Relaxed structures: P42/nmc HgI2(001) on Pm-3m RbCaF3(110)

3 cells of HgI2(001) on 2 of RbCaF3(110), with [100] along [001]; the film is strained by +0.8% and −5.0% in the plane and +2.6% along its normal. The learned potential PET-MAD placed the film on the substrate, for up to three pairs of terminations. DFT then relaxed up to 6 Å on each side of the interface, with the rest of the substrate held and the rest of the film rigid, and the same atoms of each slab alone.

The interface (12 Ca, 36 F, 12 Hg, 24 I and 12 Rb atoms), relaxed in r2SCAN+rVV10:
96
Lattice="4.4376 0 0 0 12.5516 0 0 0 56" pbc="T T F"
F 2.221 1.978 6.554
F 2.221 8.254 6.554
F 0.004 5.999 7.453
F 0.004 12.275 7.453
Ca 2.224 0.092 7.577
Ca 2.224 6.368 7.577
Rb 0.003 3.101 7.66
Rb 0.003 9.377 7.66
F 2.219 4.557 8.941
F 2.219 10.833 8.941
F 2.213 1.299 9.388
F 2.213 7.575 9.388
Ca 2.221 3.124 10.677
F 0.001 3.17 10.699
F 0.001 9.446 10.699
Ca 2.221 9.4 10.677
Rb 0.001 6.248 10.771
Rb 0.001 12.524 10.771
F 2.219 1.569 12.269
F 2.219 4.707 12.269
F 2.219 7.845 12.269
F 2.219 10.983 12.269
F 0 0 13.838
Ca 2.219 0 13.838
Rb 0 3.138 13.838
F 0 6.276 13.838
Ca 2.219 6.276 13.838
Rb 0 9.414 13.838
F 2.219 1.569 15.407
F 2.219 4.707 15.407
F 2.219 7.845 15.407
F 2.219 10.983 15.407
Rb 0 0 16.976
F 0 3.138 16.976
Ca 2.219 3.138 16.976
Rb 0 6.276 16.976
F 0 9.414 16.976
Ca 2.219 9.414 16.976
F 2.219 1.569 18.545
F 2.219 4.707 18.545
F 2.219 7.845 18.545
F 2.219 10.983 18.545
Rb 4.433 9.39 20.049
F 0.006 0.026 20.124
Rb 0.006 3.099 20.073
F 0.004 6.314 20.086
Ca 2.223 6.266 20.112
Ca 2.226 12.536 20.139
F 2.224 4.481 21.442
F 2.198 10.708 21.429
F 2.246 1.404 21.88
F 2.226 7.683 21.855
Rb 0.016 6.184 23.038
F 0.021 3.012 23.139
Rb 0.05 0.002 23.224
Ca 2.241 3.219 23.233
Ca 2.215 9.483 23.229
F 4.434 9.148 23.283
F 2.288 5.105 24.298
F 2.287 11.36 24.276
I 2.095 1.687 26.218
I 1.215 6.368 26.527
I 4.3 10.469 26.718
Hg 0.991 3.519 27.815
Hg 4.216 7.541 28.434
Hg 1.54 11.47 28.502
I 3.574 4.277 29.616
I 3.079 0.21 30.195
I 2.452 8.486 30.19
I 0.598 2.066 33.019
I 0.598 6.25 33.019
I 0.598 10.434 33.019
Hg 0.598 4.16 34.902
Hg 0.598 8.344 34.902
Hg 0.598 12.528 34.902
I 2.82 4.164 36.65
I 2.82 8.347 36.65
I 2.82 12.531 36.65
I 0.6 2.066 39.48
I 0.6 6.25 39.48
I 0.6 10.434 39.48
Hg 2.818 2.067 41.229
Hg 2.818 6.251 41.229
Hg 2.818 10.434 41.229
I 2.821 4.16 43.113
I 2.821 8.344 43.113
I 2.821 12.527 43.113
I 0.609 2.064 45.871
I 0.609 6.247 45.871
I 0.609 10.431 45.871
Hg 0.605 4.154 47.753
Hg 0.605 8.338 47.753
Hg 0.605 12.522 47.753
I 2.827 4.167 49.496
I 2.827 8.351 49.496
I 2.827 12.535 49.496

The strained slab of P42/nmc HgI2(001) alone (12 Hg and 24 I atoms), relaxed in r2SCAN+rVV10:
36
Lattice="4.4376 0 0 0 12.5516 0 0 0 36" pbc="T T F"
I 1.593 1.907 6.54
I 0.751 6.081 6.548
I 4.365 10.397 6.605
Hg 4.41 3.052 8.284
Hg 3.633 7.334 8.261
Hg 1.628 11.474 8.345
I 2.906 4.342 10.019
I 2.107 8.537 10.036
I 3.226 0.13 10.086
I 0.605 2.049 12.963
I 0.605 6.233 12.963
I 0.605 10.416 12.963
Hg 0.606 4.143 14.845
Hg 0.606 8.327 14.845
Hg 0.606 12.511 14.845
I 2.828 4.146 16.594
I 2.828 8.33 16.594
I 2.828 12.514 16.594
I 0.608 2.049 19.424
I 0.608 6.233 19.424
I 0.608 10.417 19.424
Hg 2.826 2.049 21.173
Hg 2.826 6.233 21.173
Hg 2.826 10.417 21.173
I 2.829 4.143 23.057
I 2.829 8.326 23.057
I 2.829 12.51 23.057
I 0.616 2.046 25.814
I 0.616 6.23 25.814
I 0.616 10.414 25.814
Hg 0.612 4.137 27.697
Hg 0.612 8.321 27.697
Hg 0.612 12.505 27.697
I 2.835 4.15 29.44
I 2.835 8.334 29.44
I 2.835 12.518 29.44
